Relaxed structures from a DFT study of Al on Si's site next to interstitial H in SiO2 (P3221)

They can include metastable forms, forms that only their symmetry keeps from distorting, and reference structures, such as a clean host or a free molecule. Many lattices were held, and may come from another functional. Learned potentials proposed many of the starting structures, and made any amorphous part.

A supercell with the defect (1 Al, 1 H, 96 O and 47 Si atoms, charge -1, net moment 1 μB), relaxed in HSE06:
145
Lattice="-12.2981 4.2602 0 -2.4596 -12.7805 0 7.3788 4.2602 10.8321" pbc="T T T"
Si -6.055 -10.502 0.042
Si -8.515 -6.276 0.031
Al -13.41 -6.163 0.007
Si -6.086 -1.998 0.001
O -7.037 -6.011 0.623
O -2.179 -6.03 0.606
O -11.83 -5.905 0.647
O -12.023 2.476 0.629
O -7.087 2.498 0.647
O -4.639 -10.231 0.733
O -9.566 -1.799 0.65
O -4.634 -1.779 0.657
O -9.55 1.77 1.135
O -9.44 -6.78 1.246
O -4.608 -6.775 1.156
O -12.026 -2.53 1.154
O -7.095 -2.503 1.152
O -2.176 -2.522 1.163
O -4.633 1.774 1.172
O -2.129 -10.979 1.296
Si -10.944 -6.499 1.804
Si -6.061 -6.524 1.799
Si -1.19 -6.54 1.775
Si -8.548 -2.27 1.806
Si -3.625 -2.272 1.816
Si -11.002 2.006 1.783
Si -6.086 2.015 1.811
Si -3.585 -10.766 1.853
O -11.505 -7.893 2.419
O -6.605 -7.893 2.447
O -11.5 0.617 2.433
O -1.721 -7.895 2.453
O -9.041 -3.647 2.472
O -4.139 -3.647 2.474
O -6.599 0.632 2.455
O -1.711 0.623 2.45
O -1.101 -5.393 2.915
O -8.469 -1.134 2.949
O 1.364 -1.131 2.935
O -5.993 -5.414 2.97
O -3.555 -1.153 2.973
O -6.018 3.135 2.972
O -3.604 -9.665 3.055
O -10.846 -5.469 3.059
Si -7.53 -8.513 3.614
Si -2.628 -8.528 3.626
Si -9.953 -4.281 3.644
Si -5.073 -4.272 3.63
Si -0.155 -4.27 3.572
Si -7.53 -0.004 3.607
Si -2.618 -0.005 3.609
Si -9.995 4.28 3.562
O -1.073 -3.118 4.221
O 1.366 1.137 4.244
O -8.449 -7.377 4.288
O -3.537 -7.37 4.28
O -10.914 -3.148 4.265
O -6.018 -3.14 4.273
O -8.466 1.129 4.259
O -3.561 1.117 4.273
O 0.76 -4.908 4.736
O -9.074 3.641 4.728
O -1.665 -9.134 4.774
O -8.987 -4.85 4.807
O -4.145 -4.887 4.796
O -6.587 -0.636 4.751
O -1.675 -0.628 4.762
O -4.123 3.632 4.755
Si -8.512 -6.251 5.442
Si -3.612 -6.262 5.442
Si 1.299 -6.269 5.401
Si -6.085 -2.009 5.426
Si -1.151 -2.011 5.393
Si -8.544 2.279 5.389
Si -3.625 2.251 5.415
Si 1.296 2.252 5.401
O -9.547 -1.74 6.031
O -7.087 2.561 6.014
O -7.056 -6.041 6.087
O -2.158 -6.006 6.082
O -4.628 -1.779 6.068
O 0.296 -1.769 6.054
O -2.182 2.481 6.089
O 2.749 2.48 6.055
O -2.158 -2.529 6.534
O -4.605 -6.791 6.595
O 0.301 -6.757 6.571
O -7.106 -2.48 6.576
O 2.756 -2.475 6.557
O -4.65 1.767 6.559
O 0.286 1.752 6.558
O -7.078 6.056 6.595
Si -6.055 -6.54 7.25
Si -1.145 -6.511 7.231
Si -3.606 -2.306 7.205
Si -8.558 -2.218 7.219
Si 1.309 -2.242 7.217
Si -6.113 2.015 7.182
Si -1.157 1.985 7.231
Si 3.757 2.028 7.226
O 3.201 -7.866 7.842
O -4.085 -3.717 7.802
O -6.684 0.646 7.773
O -1.662 -7.891 7.877
O 0.794 -3.614 7.882
O -1.659 0.607 7.892
O 3.266 0.649 7.898
O -4.13 4.856 7.877
O 3.771 -5.329 8.34
O -5.974 -5.434 8.404
O -1.052 -5.398 8.391
O -3.502 -1.189 8.362
O 1.381 -1.106 8.359
O -6.025 3.113 8.359
O -1.063 3.114 8.38
O 3.79 3.177 8.355
Si 2.299 -8.497 9.022
Si -0.127 -4.253 9.043
Si -5.053 -4.24 9.005
Si -2.6 -0.045 9.036
Si 2.305 0.026 9.034
Si -7.575 0.065 9.005
Si -5.074 4.225 9.022
Si -0.141 4.262 9.029
O -5.937 -3.074 9.57
O 3.748 -3.015 9.562
O 1.392 -7.37 9.721
O -1.076 -3.131 9.695
O -3.546 1.096 9.664
O 1.352 1.167 9.652
O -6.017 5.345 9.683
O -1.084 5.392 9.671
H 4.175 -7.095 9.987
O 5.661 3.566 10.146
O -4.099 -4.877 10.155
O 0.806 -4.872 10.2
O -1.664 -0.644 10.204
O 3.199 -0.574 10.234
O -6.662 -0.44 10.183
O -4.144 3.586 10.172
O 0.787 3.652 10.2
Si 3.737 -1.989 10.802
Si -3.637 2.206 10.826
Si 6.202 2.22 10.823
Si -1.157 6.532 10.815
